Relaxed structures from a DFT study of CH3C(CH3)NH adsorbed on Si-terminated Mo3Si(110)

They can include metastable forms and reference structures, such as a clean host or a free molecule. Learned potentials proposed many of the starting structures, and made any amorphous part.

A slab (C3H7Mo48NSi24), relaxed in rev-vdW-DF2 with the first 32 atoms held:
83
Lattice="11.9807 0 0 -3.9936 11.2955 0 0 0 25" pbc="T T F"
Si 5.99 0 6
Si 9.984 1.412 6
Si 1.997 2.824 6
Si 5.99 4.236 6
Si -1.997 5.648 6
Si 1.997 7.06 6
Si 5.99 8.472 6
Si -1.997 9.884 6
Mo 0.499 0.706 6.865
Mo 3.494 0.706 6.865
Mo -0.499 3.53 6.865
Mo 8.486 3.53 6.865
Mo 4.493 6.354 6.865
Mo 7.488 6.354 6.865
Mo 0.499 9.178 6.865
Mo 3.494 9.178 6.865
Mo 7.987 0.706 7.729
Mo 5.99 2.118 7.729
Mo 3.994 3.53 7.729
Mo 1.997 4.942 7.729
Mo 0 6.354 7.729
Mo -1.997 7.766 7.729
Mo 7.987 9.178 7.729
Mo 5.99 10.589 7.729
Mo 1.498 2.118 8.594
Mo 10.483 2.118 8.594
Mo 6.489 4.942 8.594
Mo 9.485 4.942 8.594
Mo 2.496 7.766 8.594
Mo 5.491 7.766 8.594
Mo -1.498 10.589 8.594
Mo 1.498 10.589 8.594
Si 0.001 0.001 9.448
Si 3.983 1.4 9.434
Si 7.999 2.833 9.439
Si -0.008 4.222 9.434
Si 4.002 5.659 9.434
Si 7.973 7.047 9.437
Si 0.005 8.485 9.439
Si 3.986 9.866 9.438
Mo 9.447 0.608 10.315
Mo 6.55 0.791 10.315
Mo 5.431 3.445 10.317
Mo 2.554 3.612 10.324
Mo 1.437 6.269 10.317
Mo -1.437 6.439 10.315
Mo -2.575 9.11 10.315
Mo 6.551 9.264 10.319
Mo 1.994 0.706 11.163
Mo 0.001 2.115 11.163
Mo 9.987 3.535 11.155
Mo 7.983 4.937 11.158
Mo 5.984 6.349 11.16
Mo 3.992 7.758 11.16
Mo 1.994 9.172 11.158
Mo 0.004 10.594 11.155
Mo 4.447 2.053 12.1
Mo 7.519 2.183 12.107
Mo 0.453 4.877 12.1
Mo 3.545 5.014 12.098
Mo 8.43 7.685 12.081
Mo -0.448 7.816 12.107
Mo 4.436 10.509 12.082
Mo 7.595 10.741 12.245
Si 6.034 0.059 12.684
Si 9.895 1.367 12.666
Si 2.042 2.887 12.697
Si 5.942 4.173 12.691
Si -1.956 5.709 12.684
Si 1.954 6.994 12.691
Si 6.05 8.556 12.666
Si -2.009 9.785 12.666
H 0.503 0.739 14.332
N 7.912 11.182 14.377
H 7.323 8.712 15.434
H 5.862 9.696 15.46
C 7.682 10.817 15.596
C 6.869 9.602 15.899
H 0.822 1.178 16.417
C 0.243 0.306 16.749
H 6.779 9.44 16.98
H 11.401 0.65 17.397
H -3.106 10.96 17.371

A slab (C3H7Mo48NSi24), relaxed in rev-vdW-DF2 with the first 32 atoms held:
83
Lattice="11.9807 0 0 -3.9936 11.2955 0 0 0 25" pbc="T T F"
Si 5.99 0 6
Si 9.984 1.412 6
Si 1.997 2.824 6
Si 5.99 4.236 6
Si -1.997 5.648 6
Si 1.997 7.06 6
Si 5.99 8.472 6
Si -1.997 9.884 6
Mo 0.499 0.706 6.865
Mo 3.494 0.706 6.865
Mo -0.499 3.53 6.865
Mo 8.486 3.53 6.865
Mo 4.493 6.354 6.865
Mo 7.488 6.354 6.865
Mo 0.499 9.178 6.865
Mo 3.494 9.178 6.865
Mo 7.987 0.706 7.729
Mo 5.99 2.118 7.729
Mo 3.994 3.53 7.729
Mo 1.997 4.942 7.729
Mo 0 6.354 7.729
Mo -1.997 7.766 7.729
Mo 7.987 9.178 7.729
Mo 5.99 10.589 7.729
Mo 1.498 2.118 8.594
Mo 10.483 2.118 8.594
Mo 6.489 4.942 8.594
Mo 9.485 4.942 8.594
Mo 2.496 7.766 8.594
Mo 5.491 7.766 8.594
Mo -1.498 10.589 8.594
Mo 1.498 10.589 8.594
Si 0 -0.001 9.441
Si 3.982 1.398 9.435
Si 7.999 2.831 9.439
Si -0.009 4.221 9.434
Si 4.002 5.66 9.43
Si 7.972 7.049 9.435
Si 0.003 8.485 9.439
Si 3.989 9.865 9.437
Mo 9.447 0.606 10.318
Mo 6.551 0.788 10.315
Mo 5.43 3.441 10.315
Mo 2.555 3.614 10.313
Mo 1.435 6.268 10.315
Mo -1.438 6.44 10.315
Mo -2.578 9.111 10.319
Mo 6.559 9.276 10.341
Mo 5.982 6.343 11.149
Mo 1.99 0.702 11.171
Mo -0.002 2.109 11.162
Mo 9.986 3.531 11.153
Mo 7.983 4.933 11.157
Mo 3.987 7.755 11.152
Mo 1.991 9.171 11.158
Mo 0.003 10.592 11.155
Mo 4.448 2.052 12.102
Mo 7.522 2.179 12.108
Mo 0.453 4.874 12.1
Mo 3.545 5.013 12.098
Mo 8.42 7.677 12.075
Mo -0.453 7.816 12.11
Mo 4.434 10.498 12.081
Mo 7.594 10.75 12.28
Si 6.034 0.057 12.685
Si 9.899 1.364 12.672
Si 2.049 2.894 12.676
Si 5.942 4.171 12.687
Si -1.956 5.705 12.685
Si 1.952 6.992 12.688
Si 6.026 8.519 12.677
Si -2.01 9.793 12.672
H -0.033 1.893 14.498
N 7.664 10.602 14.493
H 7.497 9.615 14.721
C 0.192 1.473 15.486
C 11.864 0.017 15.553
H 1.268 1.626 15.684
H -0.359 2.025 16.263
H 7.669 9.602 16.867
C 7.841 10.685 16.915
H -3.189 10.871 17.44
H 7.048 11.145 17.525

A slab (C3H7Mo48NSi24), relaxed in rev-vdW-DF2 with the first 32 atoms held:
83
Lattice="11.9807 0 0 -3.9936 11.2955 0 0 0 25" pbc="T T F"
Si 5.99 0 6
Si 9.984 1.412 6
Si 1.997 2.824 6
Si 5.99 4.236 6
Si -1.997 5.648 6
Si 1.997 7.06 6
Si 5.99 8.472 6
Si -1.997 9.884 6
Mo 0.499 0.706 6.865
Mo 3.494 0.706 6.865
Mo -0.499 3.53 6.865
Mo 8.486 3.53 6.865
Mo 4.493 6.354 6.865
Mo 7.488 6.354 6.865
Mo 0.499 9.178 6.865
Mo 3.494 9.178 6.865
Mo 7.987 0.706 7.729
Mo 5.99 2.118 7.729
Mo 3.994 3.53 7.729
Mo 1.997 4.942 7.729
Mo 0 6.354 7.729
Mo -1.997 7.766 7.729
Mo 7.987 9.178 7.729
Mo 5.99 10.589 7.729
Mo 1.498 2.118 8.594
Mo 10.483 2.118 8.594
Mo 6.489 4.942 8.594
Mo 9.485 4.942 8.594
Mo 2.496 7.766 8.594
Mo 5.491 7.766 8.594
Mo -1.498 10.589 8.594
Mo 1.498 10.589 8.594
Si 11.976 0.008 9.448
Si 3.991 1.396 9.429
Si 7.998 2.827 9.437
Si -0.01 4.217 9.436
Si 4.002 5.659 9.429
Si 7.982 7.056 9.439
Si -0.003 8.489 9.447
Si 3.984 9.866 9.437
Mo 9.454 0.603 10.32
Mo 6.544 0.786 10.317
Mo 5.431 3.442 10.316
Mo 2.553 3.62 10.32
Mo 1.432 6.27 10.31
Mo -1.441 6.438 10.308
Mo -2.581 9.139 10.343
Mo 6.551 9.271 10.313
Mo 2.004 0.732 11.101
Mo 0 2.112 11.171
Mo 9.976 3.527 11.159
Mo 7.979 4.928 11.154
Mo 5.982 6.347 11.155
Mo 3.989 7.759 11.154
Mo 1.984 9.169 11.165
Mo -0.007 10.591 11.174
Mo 4.445 2.051 12.107
Mo 7.527 2.178 12.107
Mo 0.456 4.878 12.097
Mo 3.543 5.012 12.093
Mo 8.42 7.678 12.054
Mo -0.457 7.802 12.121
Mo 4.441 10.506 12.085
Mo 7.557 10.723 12.341
Si 6.033 0.059 12.688
Si 9.91 1.353 12.69
Si 2.044 2.884 12.689
Si 5.939 4.166 12.689
Si -1.956 5.702 12.678
Si 1.952 6.992 12.688
Si 6.032 8.55 12.661
Si -1.954 9.756 12.741
N -2.823 10.79 13.947
H 1.526 0.456 14.033
C 7.907 10.549 14.586
H 8.268 8.396 14.766
H -0.352 1.385 14.994
C 7.814 9.228 15.326
C 11.46 0.408 15.471
H 6.766 8.964 15.528
H 10.39 0.323 15.704
H 8.344 9.309 16.295
H 0.035 0.388 16.428

A slab (C3H7Mo48NSi24), relaxed in rev-vdW-DF2 with the first 32 atoms held:
83
Lattice="11.9807 0 0 -3.9936 11.2955 0 0 0 25" pbc="T T F"
Si 5.99 0 6
Si 9.984 1.412 6
Si 1.997 2.824 6
Si 5.99 4.236 6
Si -1.997 5.648 6
Si 1.997 7.06 6
Si 5.99 8.472 6
Si -1.997 9.884 6
Mo 0.499 0.706 6.865
Mo 3.494 0.706 6.865
Mo -0.499 3.53 6.865
Mo 8.486 3.53 6.865
Mo 4.493 6.354 6.865
Mo 7.488 6.354 6.865
Mo 0.499 9.178 6.865
Mo 3.494 9.178 6.865
Mo 7.987 0.706 7.729
Mo 5.99 2.118 7.729
Mo 3.994 3.53 7.729
Mo 1.997 4.942 7.729
Mo 0 6.354 7.729
Mo -1.997 7.766 7.729
Mo 7.987 9.178 7.729
Mo 5.99 10.589 7.729
Mo 1.498 2.118 8.594
Mo 10.483 2.118 8.594
Mo 6.489 4.942 8.594
Mo 9.485 4.942 8.594
Mo 2.496 7.766 8.594
Mo 5.491 7.766 8.594
Mo -1.498 10.589 8.594
Mo 1.498 10.589 8.594
Si 0.016 0.01 9.435
Si 3.985 1.4 9.431
Si 7.996 2.838 9.434
Si -0.011 4.229 9.439
Si 4.005 5.662 9.435
Si 7.987 7.06 9.441
Si 0.004 8.49 9.437
Si 3.991 9.87 9.44
Mo 9.425 0.62 10.315
Mo 6.552 0.792 10.315
Mo 5.432 3.446 10.314
Mo 2.557 3.619 10.315
Mo 1.436 6.271 10.315
Mo -1.46 6.454 10.317
Mo -2.565 9.08 10.341
Mo 6.571 9.245 10.319
Mo 2.005 0.717 11.149
Mo 0.004 2.127 11.157
Mo 9.982 3.529 11.153
Mo 7.989 4.951 11.162
Mo 5.997 6.358 11.17
Mo 3.991 7.764 11.155
Mo 2.002 9.185 11.158
Mo 0.006 10.6 11.152
Mo 4.442 2.047 12.098
Mo 7.534 2.186 12.1
Mo 0.465 4.881 12.108
Mo 3.539 5.008 12.102
Mo -0.44 7.857 12.08
Mo 4.447 10.539 12.11
Mo 7.554 10.679 12.074
Mo 8.38 7.606 12.279
Si 6.035 0.068 12.688
Si 9.943 1.355 12.685
Si 2.044 2.889 12.687
Si 5.939 4.166 12.677
Si -1.912 5.697 12.672
Si 1.953 7.003 12.684
Si 6.004 8.562 12.671
Si -2.033 9.836 12.678
H 8.007 5.175 14.491
N 8.305 7.756 14.493
H 8.455 8.746 14.719
C 7.836 5.583 15.494
C 8.113 7.045 15.555
H 6.782 5.398 15.767
H 8.454 5.041 16.227
C 8.132 7.678 16.915
H 8.294 8.762 16.864
H 7.182 7.485 17.438
H 8.928 7.228 17.53

A slab (C3H7Mo48NSi24), relaxed in rev-vdW-DF2 with the first 32 atoms held:
83
Lattice="11.9807 0 0 -3.9936 11.2955 0 0 0 25" pbc="T T F"
Si 5.99 0 6
Si 9.984 1.412 6
Si 1.997 2.824 6
Si 5.99 4.236 6
Si -1.997 5.648 6
Si 1.997 7.06 6
Si 5.99 8.472 6
Si -1.997 9.884 6
Mo 0.499 0.706 6.865
Mo 3.494 0.706 6.865
Mo -0.499 3.53 6.865
Mo 8.486 3.53 6.865
Mo 4.493 6.354 6.865
Mo 7.488 6.354 6.865
Mo 0.499 9.178 6.865
Mo 3.494 9.178 6.865
Mo 7.987 0.706 7.729
Mo 5.99 2.118 7.729
Mo 3.994 3.53 7.729
Mo 1.997 4.942 7.729
Mo 0 6.354 7.729
Mo -1.997 7.766 7.729
Mo 7.987 9.178 7.729
Mo 5.99 10.589 7.729
Mo 1.498 2.118 8.594
Mo 10.483 2.118 8.594
Mo 6.489 4.942 8.594
Mo 9.485 4.942 8.594
Mo 2.496 7.766 8.594
Mo 5.491 7.766 8.594
Mo -1.498 10.589 8.594
Mo 1.498 10.589 8.594
Si 0.008 0.012 9.435
Si 3.98 1.399 9.437
Si 7.992 2.838 9.439
Si -0.007 4.219 9.438
Si 3.994 5.649 9.448
Si 7.977 7.048 9.434
Si 0.012 8.48 9.439
Si 3.986 9.87 9.434
Mo 9.424 0.621 10.317
Mo 6.55 0.791 10.315
Mo 5.412 3.462 10.314
Mo 2.558 3.617 10.319
Mo 1.461 6.256 10.316
Mo -1.437 6.439 10.315
Mo -2.556 9.092 10.317
Mo 6.547 9.259 10.324
Mo 1.99 0.702 11.16
Mo -0.002 2.11 11.16
Mo 9.981 3.524 11.158
Mo 7.991 4.946 11.155
Mo 5.988 6.354 11.162
Mo 3.994 7.763 11.164
Mo 2 9.182 11.155
Mo -0.004 10.585 11.158
Mo 4.436 2.037 12.08
Mo 7.539 2.168 12.107
Mo 0.443 4.861 12.082
Mo 8.441 7.701 12.1
Mo -0.468 7.83 12.107
Mo 4.447 10.525 12.1
Mo 7.539 10.662 12.098
Mo 3.602 5.092 12.245
Si 6.031 0.061 12.684
Si 9.941 1.346 12.691
Si 2.056 2.909 12.666
Si 5.979 4.137 12.664
Si -1.953 5.706 12.684
Si 1.908 7.015 12.667
Si 6.035 8.535 12.697
Si -2.045 9.821 12.691
H 4.484 6.396 14.332
N 3.933 5.525 14.377
H 3.464 3.017 15.411
H 1.967 3.944 15.475
C 3.748 5.131 15.594
C 2.984 3.883 15.895
H 4.848 6.805 16.417
C 4.307 5.908 16.747
H 2.92 3.703 16.975
H 4.994 5.273 17.331
H 3.498 6.209 17.431
